Relaxed crystal structures

AgGaO2 (P63/mmc), relaxed in r2SCAN+rVV10:
{"group": "P6_3/mmc", "cell": {"a": 2.971, "c": 12.391}, "sites": [["Ag", "2c", "1/3", "2/3", 0.25], ["Ga", "2a", 0, 0, 0], ["O", "4f", "1/3", "2/3", 0.081]]}

AuScO2 (P63/mmc), relaxed in r2SCAN+rVV10:
{"group": "P6_3/mmc", "cell": {"a": 3.22, "c": 12.156}, "sites": [["Au", "2c", "1/3", "2/3", 0.25], ["Sc", "2a", 0, 0, 0], ["O", "4f", "1/3", "2/3", 0.0822]]}

AgScO2 (P63/mmc), relaxed in r2SCAN+rVV10:
{"group": "P6_3/mmc", "cell": {"a": 3.19, "c": 12.378}, "sites": [["Ag", "2c", "1/3", "2/3", 0.25], ["Sc", "2a", 0, 0, 0], ["O", "4f", "1/3", "2/3", 0.0829]]}
